Relaxed structures: Hf2SiAsTe2

Sheets with different numbers of (001) layers were taken from layered Hf2SiAsTe2, stacked as in the bulk. Each sheet stands free in vacuum, and its atoms and in-plane lattice relaxed.

Hf2SiAsTe2 (P-4m2), relaxed in rVV10 (VASP):
{"group": "P-4m2", "cell": {"a": 3.771, "c": 10.123}, "sites": [["As", "1b", 0.5, 0.5, 0], ["Hf", "2g", 0, 0.5, 0.204], ["Si", "1a", 0, 0, 0], ["Te", "2g", 0, 0.5, 0.657]]}

Hf2SiAsTe2 (P-4m2), relaxed in LDA (our DFT code):
{"group": "P-4m2", "cell": {"a": 3.657, "c": 9.675}, "sites": [["As", "1b", 0.5, 0.5, 0], ["Hf", "2g", 0, 0.5, 0.2094], ["Si", "1a", 0, 0, 0], ["Te", "2g", 0, 0.5, 0.6516]]}

A sheet of Hf2SiAsTe2 (P-4m2), 1 layer, relaxed in r2SCAN+D3(BJ) (our DFT code):
6
Lattice="3.702 0 0 0 3.702 0 0 0 19.9398" pbc="T T F"
Te 0 1.851 6.544
Hf 1.851 0 7.93
Si 0 0 9.97
As 1.851 1.851 9.97
Hf 0 1.851 12.01
Te 1.851 0 13.396

A sheet of Hf2SiAsTe2 (P-4m2), 1 layer, relaxed in rVV10 (VASP):
6
Lattice="3.7655 0 0 0 3.7655 0 0 0 19.9398" pbc="T T F"
Te 0 1.883 6.487
Hf 1.883 0 7.904
Si 0 0 9.97
As 1.883 1.883 9.97
Hf 0 1.883 12.035
Te 1.883 0 13.453

A sheet of Hf2SiAsTe2 (P-4m2), 1 layer, relaxed in LDA (our DFT code):
6
Lattice="3.6503 0 0 0 3.6503 0 0 0 19.9398" pbc="T T F"
Te 0 1.825 6.587
Hf 1.825 0 7.944
Si 0 0 9.97
As 1.825 1.825 9.97
Hf 0 1.825 11.996
Te 1.825 0 13.352

A sheet of Hf2SiAsTe2 (P-4m2), 2 layers, relaxed in r2SCAN+D3(BJ) (our DFT code):
12
Lattice="3.7029 0 0 0 3.7029 0 0 0 30.0539" pbc="T T F"
Te 0 1.851 6.599
Hf 1.851 0 7.985
Si 0 0 10.024
As 1.851 1.851 10.024
Hf 0 1.851 12.061
Te 1.851 0 13.433
Te 0 1.851 16.621
Hf 1.851 0 17.993
Si 0 0 20.03
As 1.851 1.851 20.03
Hf 0 1.851 22.069
Te 1.851 0 23.455

A sheet of Hf2SiAsTe2 (P-4m2), 2 layers, relaxed in rVV10 (VASP):
12
Lattice="3.7695 0 0 0 3.7695 0 0 0 30.0539" pbc="T T F"
Te 0 1.885 6.473
Hf 1.885 0 7.89
Si 0 0 9.953
As 1.885 1.885 9.953
Hf 0 1.885 12.017
Te 1.885 0 13.423
Te 0 1.885 16.631
Hf 1.885 0 18.037
Si 0 0 20.101
As 1.885 1.885 20.101
Hf 0 1.885 22.164
Te 1.885 0 23.581

A sheet of Hf2SiAsTe2 (P-4m2), 2 layers, relaxed in LDA (our DFT code):
12
Lattice="3.6543 0 0 0 3.6543 0 0 0 30.0539" pbc="T T F"
Te 0 1.827 6.801
Hf 1.827 0 8.156
Si 0 0 10.178
As 1.827 1.827 10.179
Hf 0 1.827 12.205
Te 1.827 0 13.548
Te 0 1.827 16.506
Hf 1.827 0 17.849
Si 0 0 19.876
As 1.827 1.827 19.875
Hf 0 1.827 21.898
Te 1.827 0 23.253
